Relaxed structures from a DFT study of an adatom of Ti on free-standing monolayer 2H-WTe2

They can include metastable forms and reference structures, such as a clean host or a free molecule. Learned potentials proposed many of the starting structures, and made any amorphous part.

A slab (Te72TiW36, net moment 4 μB), relaxed in HSE06:
109
Lattice="21.1208 0 0 -10.5604 18.2912 0 0 0 20" pbc="T T F"
Te 3.528 2.037 7.213
Te 7.04 2.034 7.234
Te 10.561 2.032 7.224
Te 14.082 2.034 7.233
Te 17.593 2.037 7.212
Te -1.761 5.077 7.237
Te 1.763 5.077 7.238
Te 5.282 5.079 7.233
Te 8.802 5.082 7.223
Te 12.32 5.082 7.223
Te 15.84 5.08 7.233
Te -3.519 8.131 7.226
Te 0.001 8.126 7.229
Te 3.521 8.13 7.226
Te 7.041 8.129 7.225
Te 10.561 8.128 7.223
Te 14.082 8.13 7.225
Te -5.279 11.178 7.226
Te -1.76 11.178 7.228
Te 1.761 11.178 7.228
Te 5.28 11.177 7.226
Te 8.803 11.178 7.233
Te 12.319 11.178 7.233
Te -7.045 14.227 7.238
Te -3.523 14.229 7.23
Te 0 14.227 7.228
Te 3.524 14.228 7.23
Te 7.046 14.227 7.237
Te 10.561 14.218 7.213
Te -5.283 17.279 7.238
Te -1.759 17.275 7.226
Te 1.76 17.275 7.226
Te 5.283 17.279 7.237
Te 0 2.033 7.256
Te -8.8 17.275 7.257
Te 8.801 17.275 7.257
W 0 0.001 9.044
W 3.538 0.041 9.033
W 7.047 -0.002 9.026
W 10.561 0.001 9.022
W 14.075 -0.002 9.025
W 17.583 0.041 9.032
W 1.804 3.043 9.032
W 5.271 3.043 9.029
W 15.851 3.044 9.028
W 19.318 3.043 9.032
W 8.806 3.053 9.022
W 12.316 3.053 9.022
W -3.522 6.104 9.025
W 0.001 6.097 9.031
W 3.523 6.104 9.026
W 7.047 6.099 9.022
W 10.561 6.097 9.02
W 14.075 6.099 9.022
W -5.28 9.146 9.022
W -1.759 9.145 9.024
W 1.761 9.145 9.024
W 5.282 9.145 9.022
W 8.803 9.139 9.022
W 12.32 9.139 9.022
W -7.035 12.189 9.026
W -3.52 12.194 9.024
W 0.001 12.195 9.023
W 3.522 12.194 9.024
W 7.036 12.189 9.025
W 10.561 12.205 9.029
W -5.281 15.244 9.032
W -1.76 15.243 9.024
W 1.761 15.243 9.024
W 5.282 15.244 9.031
W 8.827 15.207 9.032
W 12.294 15.208 9.032
Te 7.047 2.035 10.818
Te 10.561 2.033 10.819
Te 14.075 2.035 10.817
Te 0 2.06 10.823
Te -1.767 5.087 10.821
Te 1.768 5.087 10.821
Te 5.286 5.085 10.818
Te 8.804 5.083 10.819
Te 12.319 5.083 10.819
Te 15.836 5.085 10.817
Te -3.521 8.133 10.821
Te 0.001 8.133 10.823
Te 3.523 8.133 10.821
Te 7.042 8.129 10.819
Te 10.561 8.126 10.819
Te 14.081 8.129 10.819
Te -5.277 11.175 10.822
Te -1.759 11.179 10.819
Te 1.76 11.178 10.819
Te 5.279 11.175 10.821
Te 8.801 11.172 10.817
Te 12.322 11.172 10.817
Te -7.039 14.217 10.822
Te -3.517 14.225 10.823
Te 0.001 14.226 10.819
Te 3.518 14.225 10.822
Te 7.04 14.217 10.821
Te -8.777 17.262 10.822
Te -5.271 17.279 10.822
Te -1.755 17.275 10.821
Te 1.757 17.275 10.821
Te 5.272 17.279 10.821
Te 8.777 17.262 10.822
Te 3.536 2.042 10.856
Te 17.585 2.042 10.855
Te 10.561 14.208 10.856
Ti 0 0 12.788

A slab (Te72TiW36, charge -1, net moment 1 μB), relaxed in HSE06:
109
Lattice="21.1208 0 0 -10.5604 18.2912 0 0 0 20" pbc="T T F"
Te 8.749 11.146 7.064
Te 12.372 11.147 7.064
Te -7.009 14.21 7.101
Te 7.009 14.21 7.101
Te -8.8 17.315 7.104
Te 8.801 17.315 7.105
Te 7.037 2.031 7.203
Te 14.085 2.03 7.204
Te 3.522 2.055 7.18
Te 17.599 2.055 7.18
Te -1.756 5.088 7.201
Te 1.756 5.088 7.201
Te 8.797 5.078 7.201
Te 12.324 5.078 7.201
Te -3.512 8.129 7.2
Te 3.512 8.129 7.2
Te 7.025 8.113 7.182
Te 14.096 8.113 7.182
Te -1.756 11.169 7.199
Te 1.756 11.169 7.199
Te -3.5 14.216 7.178
Te 3.5 14.216 7.178
Te -1.761 17.269 7.203
Te 1.762 17.269 7.203
Te 0 2.017 7.403
Te 10.561 2.029 7.381
Te 5.275 5.082 7.386
Te 15.846 5.082 7.386
Te 0 8.129 7.384
Te 10.561 8.148 7.386
Te -5.29 11.185 7.397
Te 5.29 11.184 7.396
Te 0 14.219 7.385
Te -5.3 17.262 7.383
Te 5.301 17.262 7.383
Te 10.561 14.219 7.566
W 10.56 11.82 8.907
W 3.345 0.098 9.018
W 7.158 0.065 9.046
W 13.964 0.065 9.046
W 17.776 0.097 9.019
W 1.9 3.129 9.049
W 19.221 3.129 9.049
W 10.561 5.955 9.044
W 5.283 8.987 9.046
W 15.838 8.987 9.046
W 8.635 9.264 9.015
W 12.486 9.264 9.016
W -3.382 12.275 9.046
W 3.382 12.274 9.046
W 7.246 12.292 9.012
W 13.875 12.293 9.012
W -5.285 15.038 9.017
W 5.285 15.038 9.018
W -8.527 15.401 8.97
W 8.528 15.401 8.971
W 10.561 18.069 9.026
W 5.273 2.904 9.054
W 15.849 2.904 9.055
W 8.68 3.117 9.056
W 12.441 3.117 9.056
W 0 5.96 9.06
W -3.392 6.173 9.059
W 3.392 6.173 9.059
W 7.163 6.173 9.053
W 13.958 6.173 9.053
W -1.881 9.214 9.059
W 1.881 9.214 9.059
W 0 12.043 9.058
W -1.889 15.304 9.053
W 1.889 15.304 9.053
W 0 18.148 9.056
Ti 10.561 14.271 10.407
Te 0 1.99 10.685
Te 10.561 2.029 10.734
Te 5.279 5.081 10.728
Te 15.842 5.081 10.728
Te 0 8.13 10.737
Te 10.561 8.172 10.666
Te -5.322 11.202 10.678
Te 5.322 11.201 10.678
Te 0 14.223 10.728
Te -5.32 17.25 10.674
Te 5.32 17.25 10.675
Te 3.509 2.015 10.907
Te 7.034 2.022 10.903
Te 14.087 2.022 10.903
Te 17.612 2.015 10.908
Te -1.758 5.076 10.912
Te 1.758 5.076 10.912
Te 8.804 5.087 10.903
Te 12.317 5.087 10.903
Te -3.526 8.136 10.911
Te 3.526 8.135 10.911
Te 7.053 8.148 10.9
Te 14.068 8.148 10.9
Te -1.767 11.178 10.911
Te 1.767 11.178 10.911
Te 8.842 11.232 10.898
Te 12.278 11.233 10.898
Te -7.103 14.232 10.893
Te -3.541 14.223 10.906
Te 3.542 14.223 10.906
Te 7.104 14.232 10.893
Te -8.819 17.223 10.903
Te 8.82 17.222 10.903
Te -1.77 17.27 10.903
Te 1.77 17.27 10.903
Te 10.561 14.349 12.936

A slab (Te72TiW36, charge -1, net moment 1 μB), relaxed in HSE06:
109
Lattice="21.1208 0 0 -10.5604 18.2912 0 0 0 20" pbc="T T F"
Te 10.561 14.257 6.86
Te -6.989 14.205 6.98
Te 6.989 14.205 6.98
Te -8.798 17.271 7.038
Te 8.799 17.27 7.038
Te 0 2.024 7.082
Te 3.524 2.021 7.106
Te 7.044 2.043 7.11
Te 10.561 2.046 7.109
Te 14.077 2.043 7.11
Te 17.597 2.021 7.106
Te -1.762 5.069 7.107
Te 1.762 5.069 7.107
Te 5.287 5.084 7.109
Te 8.804 5.098 7.119
Te 12.317 5.098 7.119
Te 15.834 5.084 7.11
Te -3.519 8.119 7.102
Te 0 8.114 7.098
Te 3.52 8.119 7.102
Te 7.051 8.146 7.097
Te 14.07 8.146 7.097
Te 10.561 8.155 7.092
Te -5.27 11.163 7.063
Te -1.753 11.165 7.086
Te 1.753 11.165 7.086
Te 5.27 11.164 7.063
Te 8.839 11.227 7.085
Te 12.282 11.227 7.085
Te -3.508 14.222 7.084
Te 0 14.224 7.09
Te 3.508 14.222 7.084
Te -5.274 17.281 7.072
Te -1.756 17.281 7.099
Te 1.756 17.281 7.099
Te 5.274 17.281 7.072
W 8.817 15.135 8.732
W 12.304 15.136 8.732
W -7.023 12.232 8.832
W 7.023 12.233 8.832
W 10.561 12.445 8.834
W -5.306 15.241 8.845
W 5.306 15.241 8.845
W 10.561 18.267 8.849
W 10.56 0.009 8.898
W 1.75 3.026 8.893
W 5.279 3.049 8.903
W 15.842 3.049 8.903
W 19.371 3.026 8.893
W 8.804 3.057 8.908
W 12.317 3.057 8.908
W 0 6.087 8.9
W 3.522 6.088 8.901
W 7.039 6.118 8.904
W 10.561 6.134 8.905
W 14.082 6.118 8.905
W 17.6 6.088 8.902
W -1.755 9.14 8.891
W 1.755 9.14 8.891
W -5.283 9.154 8.884
W 5.283 9.154 8.884
W 8.815 9.185 8.877
W 12.306 9.185 8.877
W -3.521 12.18 8.87
W 0 12.19 8.884
W 3.521 12.18 8.87
W -1.756 15.242 8.886
W 1.757 15.242 8.886
W -7.044 18.248 8.867
W 7.044 18.248 8.867
W -3.525 18.287 8.89
W 3.525 18.287 8.89
Te 8.854 11.321 10.628
Te 12.267 11.32 10.628
Te -7.111 14.22 10.64
Te 7.11 14.22 10.64
Te -8.84 17.164 10.638
Te 8.84 17.163 10.638
Te 0 1.983 10.68
Te 3.51 1.988 10.675
Te 7.037 2.027 10.693
Te 10.561 2.037 10.703
Te 14.084 2.027 10.694
Te 17.611 1.988 10.675
Te -1.759 5.061 10.691
Te 1.76 5.061 10.691
Te 5.284 5.085 10.699
Te 8.803 5.104 10.697
Te 12.318 5.104 10.697
Te 15.837 5.085 10.699
Te -3.526 8.134 10.684
Te 0 8.124 10.691
Te 3.526 8.135 10.684
Te 7.06 8.177 10.684
Te 10.561 8.191 10.692
Te 14.062 8.177 10.684
Te -5.303 11.198 10.66
Te -1.766 11.179 10.678
Te 1.766 11.179 10.678
Te 5.304 11.198 10.66
Te -3.551 14.223 10.653
Te 0 14.222 10.682
Te 3.551 14.223 10.653
Ti 10.562 14.721 10.739
Te -5.291 17.247 10.669
Te 5.291 17.247 10.67
Te -1.764 17.27 10.685
Te 1.764 17.27 10.685
Te 10.564 13.986 13.14

A slab (Te72TiW36, charge -1, net moment 3 μB), relaxed in HSE06:
109
Lattice="21.1208 0 0 -10.5604 18.2912 0 0 0 20" pbc="T T F"
Te 10.551 14.153 7.194
Te 3.516 2.042 7.417
Te 10.557 2.041 7.403
Te 14.078 2.046 7.449
Te 17.596 2.041 7.414
Te 5.278 5.083 7.418
Te 8.798 5.093 7.427
Te 12.315 5.093 7.426
Te 15.835 5.084 7.416
Te -3.523 8.131 7.425
Te -0.003 8.117 7.411
Te 3.516 8.129 7.427
Te 7.032 8.142 7.437
Te 10.556 8.131 7.39
Te 14.08 8.144 7.435
Te -5.289 11.191 7.393
Te -1.77 11.178 7.442
Te 1.764 11.177 7.443
Te 5.28 11.189 7.395
Te -3.514 14.226 7.413
Te -0.002 14.224 7.405
Te 3.509 14.225 7.413
Te -5.253 17.296 7.405
Te -1.756 17.272 7.44
Te 1.752 17.272 7.44
Te 5.252 17.294 7.407
Te -0.004 1.973 7.47
Te 7.035 2.047 7.453
Te -1.766 5.058 7.458
Te 1.759 5.055 7.463
Te 8.812 11.185 7.451
Te 12.298 11.188 7.451
Te -7.072 14.281 7.533
Te 7.066 14.277 7.533
Te 8.765 17.227 7.547
Te -8.765 17.224 7.552
W 10.559 0.03 9.219
W 17.465 0.078 9.248
W 19.337 3.011 9.247
W 5.248 3.074 9.235
W 8.827 3.06 9.22
W 12.289 3.059 9.218
W 15.863 3.073 9.232
W -0.004 6.109 9.233
W 3.542 6.101 9.227
W 7.026 6.096 9.219
W 10.557 6.13 9.216
W 14.087 6.097 9.217
W 17.573 6.101 9.224
W -1.751 9.124 9.219
W 1.743 9.124 9.22
W 8.83 9.121 9.219
W 12.282 9.122 9.217
W -5.269 9.181 9.216
W 5.261 9.18 9.218
W 7.013 12.146 9.224
W 14.1 12.148 9.222
W -3.557 12.198 9.219
W -0.003 12.217 9.218
W 3.549 12.198 9.22
W 10.553 12.317 9.233
W 9.087 15.073 9.246
W 12.017 15.062 9.243
W -1.746 15.212 9.221
W 1.742 15.212 9.221
W -5.177 15.322 9.235
W 5.176 15.317 9.235
W -3.524 18.286 9.228
W 3.52 18.287 9.226
W 3.662 0.08 9.252
W 1.773 3.009 9.254
W 10.557 18.289 9.298
Te 7.048 14.249 10.937
Te -7.054 14.25 10.934
Te -8.691 17.176 10.934
Te 7.049 2.05 11.001
Te 10.558 2.041 11.034
Te 14.065 2.049 11
Te -1.777 5.087 11.01
Te 1.768 5.088 11.012
Te 5.287 5.096 11.034
Te 8.802 5.095 11.008
Te 12.313 5.095 11.006
Te 15.827 5.096 11.031
Te -3.527 8.138 11.013
Te -0.004 8.131 11.035
Te 3.518 8.138 11.015
Te 7.033 8.143 10.999
Te 10.557 8.128 11.043
Te 14.08 8.144 10.997
Te -5.285 11.184 11.043
Te -1.769 11.177 10.994
Te 1.761 11.177 10.995
Te 5.277 11.183 11.045
Te 8.806 11.174 10.999
Te 12.305 11.176 10.997
Te -3.502 14.217 11.037
Te -0.002 14.221 11.034
Te 3.497 14.217 11.037
Te 8.694 17.185 10.956
Te -1.746 17.27 11.004
Te 1.743 17.27 11.003
Te -0.008 2.063 11.068
Te 3.541 2.057 11.083
Te 17.572 2.057 11.078
Te -5.217 17.29 11.073
Te 5.219 17.291 11.068
Te 10.553 14.142 11.305
Ti 10.597 18.081 12.806

A slab (Te72TiW36, net moment 2 μB), relaxed in HSE06:
109
Lattice="21.1208 0 0 -10.5604 18.2912 0 0 0 20" pbc="T T F"
Te 10.489 14.17 7.243
Te 0.011 2.025 7.345
Te 10.567 2.034 7.33
Te 17.603 2.024 7.346
Te 3.539 2.053 7.313
Te 5.286 5.083 7.336
Te 8.806 5.085 7.349
Te 12.323 5.082 7.343
Te 15.841 5.078 7.335
Te -3.525 8.129 7.339
Te -0.003 8.121 7.332
Te 3.516 8.126 7.345
Te 7.032 8.123 7.339
Te 10.557 8.126 7.326
Te -5.288 11.185 7.323
Te 1.755 11.17 7.341
Te 5.267 11.165 7.326
Te 12.303 11.187 7.349
Te -3.503 14.222 7.321
Te 0.005 14.223 7.33
Te -5.239 17.291 7.32
Te 1.766 17.272 7.343
Te 5.278 17.271 7.334
Te 7.047 2.046 7.359
Te 14.085 2.032 7.356
Te -1.764 5.076 7.351
Te 1.766 5.073 7.359
Te 14.076 8.137 7.357
Te -1.768 11.177 7.36
Te 8.787 11.158 7.362
Te 3.516 14.217 7.352
Te 7.021 14.209 7.355
Te -7.043 14.263 7.419
Te -8.741 17.233 7.431
Te 8.798 17.242 7.372
Te -1.746 17.272 7.361
W -0.007 0.011 9.131
W 7.044 0.005 9.143
W 10.582 0.017 9.139
W 3.651 0.086 9.15
W 1.791 3.024 9.146
W 12.31 3.049 9.139
W 19.357 3.039 9.145
W 5.263 3.069 9.147
W 8.826 3.051 9.14
W 15.853 3.056 9.145
W -0.004 6.101 9.142
W 3.538 6.097 9.14
W 7.033 6.097 9.139
W 10.568 6.112 9.138
W 14.088 6.087 9.138
W 17.587 6.096 9.139
W -1.757 9.124 9.137
W 1.746 9.136 9.137
W 8.799 9.11 9.139
W 12.291 9.147 9.138
W -5.269 9.166 9.136
W 5.276 9.15 9.138
W -3.548 12.206 9.138
W 0.011 12.204 9.137
W 3.522 12.172 9.138
W 7.003 12.169 9.14
W 10.537 12.229 9.145
W 14.087 12.157 9.139
W 12.114 15.098 9.143
W -1.749 15.21 9.139
W 1.75 15.237 9.139
W 8.826 15.161 9.146
W -5.173 15.303 9.145
W 5.271 15.254 9.143
W 3.53 18.278 9.141
W 7.014 18.289 9.147
Te -8.727 17.22 10.829
Te 0.01 2.047 10.923
Te 7.053 2.047 10.927
Te 10.568 2.034 10.948
Te 14.08 2.032 10.926
Te 17.599 2.028 10.944
Te -1.769 5.088 10.931
Te 1.769 5.085 10.924
Te 5.288 5.09 10.948
Te 8.807 5.087 10.929
Te 12.322 5.083 10.933
Te 15.838 5.084 10.945
Te -3.525 8.132 10.934
Te -0.003 8.126 10.944
Te 3.516 8.13 10.931
Te 7.031 8.124 10.937
Te 10.558 8.126 10.949
Te 14.077 8.138 10.917
Te -1.767 11.177 10.913
Te 1.754 11.169 10.934
Te 8.783 11.153 10.919
Te 12.308 11.181 10.931
Te 0.006 14.22 10.946
Te 3.511 14.214 10.928
Te 7.015 14.2 10.93
Te -7.038 14.251 10.864
Te 8.785 17.233 10.899
Te -1.741 17.27 10.919
Te 1.763 17.271 10.935
Te 3.54 2.057 10.981
Te -5.286 11.182 10.951
Te 5.264 11.162 10.951
Te -3.498 14.218 10.96
Te 10.491 14.168 11.047
Te -5.226 17.288 10.971
Te 5.266 17.269 10.953
Ti -10.492 18.227 12.757

A slab (Te72TiW36, charge -2), relaxed in HSE06:
109
Lattice="21.1208 0 0 -10.5604 18.2912 0 0 0 20" pbc="T T F"
Te 8.763 11.157 7.076
Te 12.359 11.157 7.076
Te -7 14.208 7.077
Te 7.001 14.208 7.077
Te -8.799 17.322 7.077
Te 8.799 17.322 7.077
Te 7.036 2.036 7.186
Te 14.085 2.036 7.186
Te 3.523 2.06 7.158
Te 17.598 2.06 7.158
Te -1.755 5.091 7.18
Te 1.755 5.091 7.181
Te 8.798 5.087 7.186
Te 12.323 5.087 7.186
Te -3.51 8.132 7.18
Te 3.511 8.132 7.18
Te 7.02 8.117 7.158
Te 14.101 8.117 7.158
Te -1.755 11.173 7.18
Te 1.755 11.173 7.18
Te -3.497 14.22 7.157
Te 3.497 14.22 7.157
Te -1.761 17.274 7.186
Te 1.762 17.274 7.186
Te 0 2.023 7.379
Te 10.561 2.035 7.364
Te 5.275 5.087 7.368
Te 15.847 5.087 7.368
Te 0 8.132 7.364
Te 10.561 8.158 7.363
Te -5.289 11.186 7.377
Te 5.29 11.186 7.377
Te 0 14.223 7.367
Te -5.303 17.265 7.363
Te 5.304 17.265 7.363
Te 10.561 14.23 7.533
W 10.561 11.877 8.933
W -8.522 15.406 8.934
W 8.522 15.406 8.934
W 3.343 0.106 8.996
W 7.155 0.069 9.026
W 13.967 0.069 9.026
W 17.778 0.106 8.995
W 5.27 2.91 9.035
W 15.851 2.91 9.035
W 1.9 3.134 9.027
W 8.68 3.121 9.038
W 12.442 3.121 9.038
W 19.222 3.134 9.027
W 0 5.963 9.039
W 10.561 5.967 9.027
W -3.388 6.176 9.039
W 3.389 6.176 9.039
W 7.159 6.18 9.035
W 13.963 6.18 9.035
W 5.279 8.987 9.027
W 15.842 8.987 9.027
W -1.878 9.217 9.038
W 1.879 9.217 9.038
W 8.623 9.25 8.995
W 12.498 9.25 8.995
W 0 12.046 9.038
W -3.378 12.277 9.026
W 3.379 12.277 9.026
W 7.228 12.305 8.995
W 13.894 12.305 8.996
W -5.278 15.041 8.995
W 5.279 15.041 8.995
W -1.888 15.308 9.034
W 1.888 15.308 9.034
W 10.561 18.075 8.997
W 0 18.154 9.037
Ti 10.56 14.231 10.359
Te 0 1.989 10.66
Te 10.561 2.035 10.715
Te 5.277 5.086 10.709
Te 15.844 5.086 10.708
Te 0 8.132 10.716
Te 10.561 8.184 10.651
Te -5.319 11.204 10.66
Te 5.319 11.204 10.66
Te 0 14.226 10.708
Te -5.326 17.252 10.651
Te 5.326 17.252 10.651
Te 3.505 2.017 10.888
Te 7.031 2.027 10.882
Te 14.09 2.027 10.882
Te 17.616 2.017 10.887
Te -1.756 5.078 10.891
Te 1.757 5.078 10.891
Te 8.803 5.096 10.883
Te 12.318 5.096 10.883
Te -3.523 8.138 10.89
Te 3.524 8.138 10.89
Te 7.049 8.155 10.887
Te 14.073 8.154 10.887
Te -1.766 11.181 10.89
Te 1.767 11.181 10.89
Te 8.845 11.237 10.871
Te 12.276 11.237 10.871
Te -7.11 14.239 10.871
Te -3.542 14.226 10.887
Te 3.543 14.226 10.887
Te 7.11 14.239 10.871
Te -8.826 17.21 10.873
Te 8.827 17.21 10.873
Te -1.772 17.274 10.882
Te 1.772 17.275 10.882
Te 10.559 14.236 12.924

A slab (Te72TiW36, charge -2, net moment 2 μB), relaxed in HSE06:
109
Lattice="21.1208 0 0 -10.5604 18.2912 0 0 0 20" pbc="T T F"
Te 17.545 2.055 7.214
Te 10.554 14.169 7.221
Te 3.527 2.036 7.392
Te 7.042 2.039 7.419
Te 10.566 2.024 7.401
Te 14.089 2.045 7.442
Te 1.786 5.079 7.408
Te 5.289 5.076 7.421
Te 8.809 5.085 7.418
Te 12.319 5.084 7.382
Te 15.841 5.065 7.416
Te -3.513 8.121 7.379
Te 0.001 8.133 7.375
Te 3.518 8.135 7.425
Te 7.038 8.137 7.398
Te 10.564 8.126 7.384
Te 14.093 8.136 7.432
Te -5.282 11.188 7.38
Te -1.771 11.171 7.44
Te 1.761 11.173 7.406
Te 5.277 11.186 7.397
Te 8.817 11.18 7.442
Te 12.31 11.186 7.413
Te -3.514 14.223 7.372
Te -0.003 14.228 7.409
Te 3.481 14.203 7.363
Te -5.274 17.297 7.415
Te -1.757 17.268 7.424
Te 1.766 17.266 7.396
Te -0.016 2.049 7.505
Te -1.731 5.025 7.516
Te 7.05 14.249 7.478
Te -7.076 14.28 7.519
Te 8.746 17.245 7.545
Te -8.803 17.263 7.496
Te 5.306 17.271 7.482
W 7.044 0.01 9.21
W 3.596 0.07 9.238
W 17.546 0.29 9.23
W 19.115 2.876 9.224
W 5.268 3.037 9.218
W 8.816 3.041 9.201
W 15.937 3.015 9.214
W 1.869 3.093 9.237
W 12.293 3.083 9.199
W 3.529 6.094 9.21
W 7.045 6.116 9.201
W 10.586 6.11 9.196
W 14.062 6.071 9.197
W 17.558 6.135 9.202
W 0.102 6.165 9.216
W -1.76 9.096 9.2
W 1.727 9.149 9.203
W 8.815 9.105 9.199
W 12.291 9.145 9.197
W -5.23 9.174 9.195
W 5.29 9.164 9.2
W 14.092 12.137 9.202
W -3.561 12.22 9.2
W 0.017 12.201 9.2
W 3.512 12.201 9.203
W 7.019 12.167 9.207
W 10.585 12.291 9.214
W 9.018 15.05 9.23
W 12.051 15.135 9.224
W -1.775 15.21 9.203
W 1.765 15.234 9.203
W 5.158 15.167 9.217
W -5.167 15.287 9.216
W 0.021 18.285 9.201
W 3.484 18.287 9.207
W 0.003 0.002 9.271
Te -1.748 5.054 10.912
Te -7.06 14.251 10.91
Te 8.685 17.21 10.92
Te 7.058 2.042 11.001
Te 10.568 2.026 10.999
Te 14.077 2.048 10.971
Te -0.023 2.131 10.956
Te 1.796 5.114 11.034
Te 5.299 5.089 10.998
Te 8.814 5.088 10.98
Te 12.318 5.088 11.012
Te 15.834 5.079 10.991
Te -3.518 8.128 11.018
Te -0.002 8.148 11.036
Te 3.521 8.145 10.983
Te 7.04 8.138 11.001
Te 10.566 8.124 11.01
Te 14.093 8.136 10.959
Te -5.279 11.181 11.017
Te -1.771 11.17 10.959
Te 1.758 11.174 10.997
Te 5.273 11.18 11.009
Te 8.814 11.167 10.97
Te 12.318 11.173 10.994
Te -3.503 14.213 11.04
Te -0.003 14.225 10.995
Te 7.033 14.222 10.959
Te -8.736 17.214 10.97
Te -5.239 17.289 11.028
Te -1.747 17.266 10.984
Te 1.759 17.266 11.011
Te 5.275 17.269 10.956
Te 3.551 2.051 11.076
Te 3.468 14.195 11.052
Te 17.528 2.069 11.243
Te 10.557 14.147 11.236
Ti 10.516 18.286 12.786

A slab (Te72TiW36, charge -1, net moment 3 μB), relaxed in HSE06:
109
Lattice="21.1208 0 0 -10.5604 18.2912 0 0 0 20" pbc="T T F"
Te 17.535 2.064 7.192
Te 3.528 2.026 7.418
Te 7.042 2.031 7.417
Te 10.569 2.021 7.437
Te 1.794 5.095 7.404
Te 8.811 5.075 7.428
Te 12.321 5.078 7.39
Te -3.512 8.118 7.392
Te 0.004 8.136 7.413
Te 3.522 8.136 7.44
Te 7.047 8.124 7.402
Te 10.569 8.12 7.426
Te 14.094 8.124 7.437
Te -5.279 11.177 7.425
Te -1.764 11.171 7.442
Te 1.759 11.178 7.405
Te 5.275 11.173 7.438
Te 12.322 11.174 7.415
Te -3.531 14.232 7.412
Te 0.002 14.232 7.442
Te 3.515 14.219 7.414
Te 7.044 14.193 7.406
Te 10.568 14.22 7.413
Te -1.761 17.273 7.428
Te 1.771 17.272 7.395
Te 14.095 2.041 7.452
Te -0.025 2.089 7.549
Te -1.729 5.027 7.534
Te 5.292 5.07 7.452
Te 15.839 5.059 7.45
Te 8.813 11.171 7.45
Te -7.062 14.235 7.459
Te -8.853 17.304 7.47
Te -5.302 17.289 7.462
Te 5.34 17.274 7.533
Te 8.742 17.269 7.548
W 7.055 0.019 9.226
W 14.027 0.001 9.223
W 17.598 0.338 9.246
W 19.057 2.875 9.243
W 5.289 3.011 9.235
W 8.793 3.038 9.219
W 15.948 2.984 9.233
W 12.315 3.09 9.219
W 0.122 6.147 9.234
W 3.515 6.098 9.227
W 7.064 6.116 9.219
W 10.589 6.08 9.216
W 14.042 6.076 9.217
W 17.57 6.141 9.221
W -5.24 9.14 9.216
W -1.774 9.113 9.219
W 5.307 9.131 9.218
W 8.796 9.113 9.218
W 1.742 9.175 9.221
W 12.323 9.154 9.217
W -3.533 12.215 9.219
W 0.02 12.182 9.218
W 3.486 12.194 9.221
W 7.036 12.198 9.226
W 10.596 12.204 9.232
W 14.071 12.168 9.224
W 5.295 15.116 9.235
W 8.801 15.085 9.248
W -5.271 15.236 9.233
W -1.786 15.24 9.22
W 12.278 15.244 9.248
W 1.778 15.269 9.22
W 0.023 18.259 9.218
W -0.003 0.003 9.299
W 3.494 0.031 9.253
W 1.898 3.133 9.252
Te -0.028 2.178 10.94
Te -1.746 5.058 10.932
Te 5.306 17.273 10.937
Te 7.058 2.033 11.035
Te 10.57 2.021 10.999
Te 14.083 2.042 10.998
Te 5.301 5.082 11.001
Te 8.815 5.077 11.007
Te 12.319 5.08 11.043
Te 15.833 5.071 10.998
Te -3.516 8.125 11.044
Te 3.525 8.146 11.003
Te 7.048 8.125 11.034
Te 10.57 8.117 11.007
Te 14.094 8.124 10.996
Te 0.002 8.151 11.036
Te -5.274 11.17 11.013
Te -1.763 11.172 10.994
Te 1.756 11.18 11.034
Te 5.269 11.167 11.003
Te 8.809 11.158 10.999
Te 12.328 11.16 11.032
Te -7.042 14.21 11.01
Te -3.52 14.224 11.036
Te 0.002 14.23 10.996
Te 3.502 14.212 11.036
Te 8.669 17.228 10.953
Te -5.269 17.281 11.013
Te -1.752 17.271 11.014
Te 1.764 17.271 11.045
Te 3.553 2.04 11.081
Te 1.806 5.129 11.072
Te 7.024 14.166 11.068
Te 10.57 14.192 11.079
Te -8.776 17.255 11.068
Te 17.527 2.072 11.307
Ti 20.953 0.129 12.808
